Relaxed structures: Fm-3m CaF2(110) on I4/mmm XeF2(110)

4 cells of CaF2(110) on 4 of XeF2(110), with [1-11] along [1-11]; the film is strained by +1.4% and −3.2% in the plane and +1.2% along its normal. The learned potential PET-MAD placed the film on the substrate, for up to three pairs of terminations. DFT then relaxed up to 6 Å on each side of the interface, with the rest of the substrate held and the rest of the film rigid, and the same atoms of each slab alone.

The interface (40 Ca, 136 F and 28 Xe atoms), relaxed in r2SCAN+rVV10:
204
Lattice="-9.1225 0 0 -2.8552 -8.9615 0 0 0 51.84" pbc="T T F"
F -8.982 -7.667 6.638
F -4.421 -7.667 6.638
F -6.713 -5.772 6.61
F -2.152 -5.772 6.61
F -9.835 -3.186 6.638
F -5.274 -3.186 6.638
F -7.566 -1.292 6.61
F -3.005 -1.292 6.61
Xe -7.421 -8.96 6.65
Xe -2.859 -8.96 6.65
Xe -8.274 -4.479 6.65
Xe -3.712 -4.479 6.65
F -8.563 -8.015 9.64
F -4.001 -8.015 9.64
F -7.131 -5.426 9.633
F -2.57 -5.426 9.633
F -9.416 -3.535 9.64
F -4.854 -3.535 9.64
F -7.984 -0.945 9.633
F -3.422 -0.945 9.633
Xe -10.129 -6.724 9.653
Xe -5.568 -6.724 9.653
Xe -6.421 -2.243 9.653
Xe -1.86 -2.243 9.653
F -8.975 -7.672 12.626
F -4.413 -7.672 12.626
F -6.711 -5.77 12.626
F -2.15 -5.77 12.626
Xe -8.269 -4.481 12.626
Xe -3.708 -4.481 12.626
F -9.828 -3.191 12.626
F -5.266 -3.191 12.626
F -7.564 -1.29 12.626
F -3.003 -1.29 12.626
Xe -4.561 0 12.626
Xe 0 0 12.626
F -8.565 -8.011 15.534
F -4.004 -8.011 15.534
Xe -10.123 -6.721 15.534
Xe -5.562 -6.721 15.534
F -7.12 -5.432 15.534
F -2.559 -5.432 15.534
F -9.418 -3.53 15.534
F -4.857 -3.53 15.534
Xe -6.415 -2.24 15.534
Xe -1.854 -2.24 15.534
F -7.973 -0.951 15.534
F -3.412 -0.951 15.534
F -8.975 -7.672 18.442
F -4.413 -7.672 18.442
F -6.711 -5.77 18.442
F -2.15 -5.77 18.442
Xe -8.269 -4.481 18.442
Xe -3.708 -4.481 18.442
F -9.828 -3.191 18.442
F -5.266 -3.191 18.442
F -7.564 -1.29 18.442
F -3.003 -1.29 18.442
Xe -4.561 0 18.442
Xe 0 0 18.442
F -8.547 -7.998 21.321
Xe -10.09 -6.706 21.314
F -7.981 -0.956 21.332
F -4.041 -7.967 21.381
Xe -5.594 -6.681 21.416
F -2.53 -5.431 21.363
F -3.438 -0.945 21.382
F -7.139 -5.397 21.451
Xe -6.431 -2.232 21.481
Xe -1.887 -2.22 21.462
F -9.453 -3.496 21.58
F -4.872 -3.505 21.636
F -10.812 -5.816 24.064
F -7.683 -1.16 24.147
Xe -2.907 -8.772 24.218
F -4.412 -7.441 24.287
F -3.007 -1.179 24.378
Xe -3.133 -4.617 24.723
Xe -4.643 -0.187 24.961
F -9.195 -8.136 25.502
F -7.152 -5.476 25.528
Xe -8.424 -3.899 25.512
F -4.552 -3.4 25.52
F -9.76 -2.375 25.514
F -3.137 -8.236 27.648
F -9.237 -5.971 27.71
F -4.684 -5.861 27.707
F -1.768 -3.679 27.706
F -3.3 -1.486 27.694
F -7.857 -1.423 27.662
Ca -9.973 -8.173 27.814
F -7.672 -8.13 27.778
F -6.318 -3.756 27.792
Ca -1.025 -1.461 27.82
Ca -6.945 -5.97 27.904
Ca -4.054 -3.654 27.91
Ca -3.908 -7.059 29.568
Ca -10.064 -4.824 29.588
F -9.375 -2.577 29.65
Ca -7.086 -2.564 29.608
Ca -4.064 -0.333 29.623
F -10.751 -7.061 29.653
F -6.189 -7.062 29.718
F -7.771 -4.83 29.71
F -3.241 -4.808 29.705
F -4.782 -2.548 29.718
F -6.382 -0.332 29.665
F -1.762 -0.34 29.661
Ca -9.991 -8.173 31.606
F -7.69 -8.185 31.593
F -3.168 -8.167 31.581
F -9.306 -5.936 31.596
Ca -6.991 -5.933 31.625
F -4.685 -5.938 31.604
F -6.305 -3.686 31.599
Ca -3.998 -3.699 31.628
F -1.688 -3.697 31.592
F -7.83 -1.461 31.591
Ca -1.005 -1.453 31.608
F -3.299 -1.444 31.599
F -10.747 -7.059 33.532
Ca -3.928 -7.054 33.533
F -6.232 -7.048 33.533
Ca -10.056 -4.814 33.533
F -7.752 -4.819 33.532
F -3.238 -4.808 33.533
F -9.366 -2.568 33.533
Ca -7.062 -2.574 33.533
F -4.758 -2.579 33.532
F -6.371 -0.327 33.533
Ca -4.067 -0.333 33.533
F -1.764 -0.338 33.532
Ca -9.986 -8.175 35.475
F -7.683 -8.18 35.474
F -3.168 -8.169 35.475
F -9.296 -5.928 35.475
Ca -6.992 -5.934 35.475
F -4.688 -5.939 35.474
F -6.302 -3.688 35.475
Ca -3.998 -3.694 35.475
F -1.694 -3.699 35.474
F -7.822 -1.458 35.474
Ca -1.003 -1.454 35.475
F -3.307 -1.448 35.475
F -10.747 -7.059 37.416
Ca -3.928 -7.054 37.417
F -6.232 -7.048 37.416
Ca -10.056 -4.814 37.417
F -7.752 -4.819 37.416
F -3.238 -4.808 37.416
F -9.366 -2.568 37.416
Ca -7.062 -2.574 37.417
F -4.758 -2.579 37.416
F -6.371 -0.327 37.416
Ca -4.067 -0.333 37.417
F -1.764 -0.338 37.416
Ca -9.986 -8.175 39.359
F -7.683 -8.18 39.358
F -3.168 -8.169 39.358
F -9.296 -5.928 39.358
Ca -6.992 -5.934 39.359
F -4.688 -5.939 39.358
F -6.302 -3.688 39.358
Ca -3.998 -3.694 39.359
F -1.694 -3.699 39.358
F -7.822 -1.458 39.358
Ca -1.003 -1.454 39.359
F -3.307 -1.448 39.358
F -10.743 -7.061 41.31
Ca -3.927 -7.054 41.277
F -6.232 -7.049 41.309
Ca -10.055 -4.814 41.277
F -7.749 -4.82 41.31
F -3.238 -4.809 41.309
F -9.366 -2.568 41.309
Ca -7.06 -2.574 41.277
F -4.754 -2.58 41.31
F -6.371 -0.328 41.309
Ca -4.066 -0.333 41.277
F -1.76 -0.34 41.31
F -7.688 -8.174 43.218
F -3.159 -8.172 43.218
F -9.288 -5.931 43.218
F -4.694 -5.934 43.218
F -6.293 -3.691 43.218
F -1.7 -3.693 43.218
F -7.828 -1.453 43.218
F -3.299 -1.451 43.218
Ca -9.985 -8.174 43.325
Ca -6.99 -5.934 43.325
Ca -3.996 -3.693 43.325
Ca -1.002 -1.453 43.325
Ca -3.924 -7.054 45.012
Ca -10.052 -4.813 45.012
Ca -7.058 -2.573 45.012
Ca -4.063 -0.333 45.012
F -6.193 -7.116 45.205
F -10.778 -6.99 45.206
F -3.199 -4.876 45.205
F -7.783 -4.75 45.206
F -9.327 -2.635 45.205
F -4.789 -2.51 45.206
F -6.333 -0.395 45.205
F -1.794 -0.269 45.206

The strained slab of Fm-3m CaF2(110) alone (40 Ca and 80 F atoms), relaxed in r2SCAN+rVV10:
120
Lattice="-9.1225 0 0 -2.8552 -8.9615 0 0 0 30.72" pbc="T T F"
F -3.131 -8.236 6.622
F -7.713 -8.118 6.622
F -9.259 -5.997 6.622
F -4.718 -5.878 6.621
F -6.265 -3.756 6.622
F -1.724 -3.637 6.622
F -3.27 -1.516 6.622
F -7.852 -1.397 6.621
Ca -9.983 -8.178 6.798
Ca -6.989 -5.937 6.798
Ca -3.994 -3.696 6.798
Ca -1 -1.456 6.798
Ca -3.925 -7.057 8.494
Ca -10.053 -4.816 8.494
Ca -7.059 -2.576 8.495
Ca -4.064 -0.336 8.495
F -10.751 -7.057 8.597
F -6.221 -7.056 8.598
F -7.758 -4.817 8.597
F -3.227 -4.816 8.598
F -9.355 -2.575 8.598
F -4.763 -2.576 8.597
F -6.361 -0.335 8.598
F -1.768 -0.336 8.597
Ca -9.985 -8.177 10.537
F -7.681 -8.182 10.504
F -3.166 -8.171 10.504
F -9.294 -5.93 10.504
Ca -6.991 -5.936 10.537
F -4.687 -5.942 10.504
F -6.3 -3.69 10.504
Ca -3.996 -3.696 10.537
F -1.693 -3.701 10.504
F -7.821 -1.461 10.504
Ca -1.002 -1.455 10.537
F -3.305 -1.449 10.504
F -10.746 -7.061 12.448
F -6.232 -7.05 12.449
Ca -3.928 -7.056 12.449
Ca -10.056 -4.816 12.449
F -7.752 -4.821 12.448
F -3.237 -4.81 12.449
F -9.366 -2.57 12.449
Ca -7.061 -2.576 12.449
F -4.758 -2.581 12.448
F -6.371 -0.329 12.449
Ca -4.067 -0.335 12.449
F -1.763 -0.34 12.448
Ca -9.986 -8.177 14.391
F -7.682 -8.181 14.39
F -3.168 -8.171 14.39
F -9.296 -5.93 14.39
Ca -6.992 -5.936 14.391
F -4.688 -5.941 14.39
F -6.301 -3.69 14.39
Ca -3.997 -3.696 14.391
F -1.693 -3.701 14.39
F -7.822 -1.46 14.39
Ca -1.003 -1.455 14.391
F -3.307 -1.45 14.39
F -10.746 -7.061 16.332
F -6.232 -7.05 16.332
Ca -3.928 -7.056 16.333
Ca -10.056 -4.816 16.333
F -7.752 -4.821 16.332
F -3.237 -4.81 16.332
F -9.366 -2.57 16.332
Ca -7.061 -2.576 16.333
F -4.758 -2.581 16.332
F -6.371 -0.329 16.332
Ca -4.067 -0.335 16.333
F -1.763 -0.34 16.332
Ca -9.986 -8.177 18.275
F -7.682 -8.181 18.274
F -3.168 -8.171 18.274
F -9.296 -5.93 18.274
Ca -6.992 -5.936 18.275
F -4.688 -5.941 18.274
F -6.301 -3.69 18.274
Ca -3.997 -3.696 18.275
F -1.693 -3.701 18.274
F -7.822 -1.46 18.274
Ca -1.003 -1.455 18.275
F -3.307 -1.45 18.274
F -10.743 -7.063 20.226
F -6.232 -7.051 20.225
Ca -3.926 -7.056 20.193
Ca -10.054 -4.816 20.193
F -7.748 -4.822 20.226
F -3.237 -4.81 20.225
F -9.365 -2.57 20.225
Ca -7.06 -2.576 20.193
F -4.754 -2.582 20.226
F -6.371 -0.33 20.225
Ca -4.066 -0.335 20.193
F -1.76 -0.341 20.226
F -7.688 -8.176 22.134
F -3.159 -8.174 22.134
F -9.287 -5.933 22.134
F -4.693 -5.936 22.134
F -6.293 -3.693 22.134
F -1.699 -3.695 22.134
F -7.827 -1.455 22.134
F -3.298 -1.453 22.134
Ca -9.984 -8.176 22.241
Ca -6.99 -5.936 22.241
Ca -3.996 -3.695 22.241
Ca -1.001 -1.455 22.241
Ca -3.923 -7.056 23.928
Ca -10.052 -4.815 23.928
Ca -7.057 -2.575 23.928
Ca -4.063 -0.334 23.928
F -6.193 -7.118 24.12
F -10.777 -6.992 24.122
F -3.199 -4.878 24.12
F -7.783 -4.752 24.122
F -9.327 -2.637 24.12
F -4.788 -2.511 24.122
F -6.332 -0.397 24.12
F -1.794 -0.271 24.122
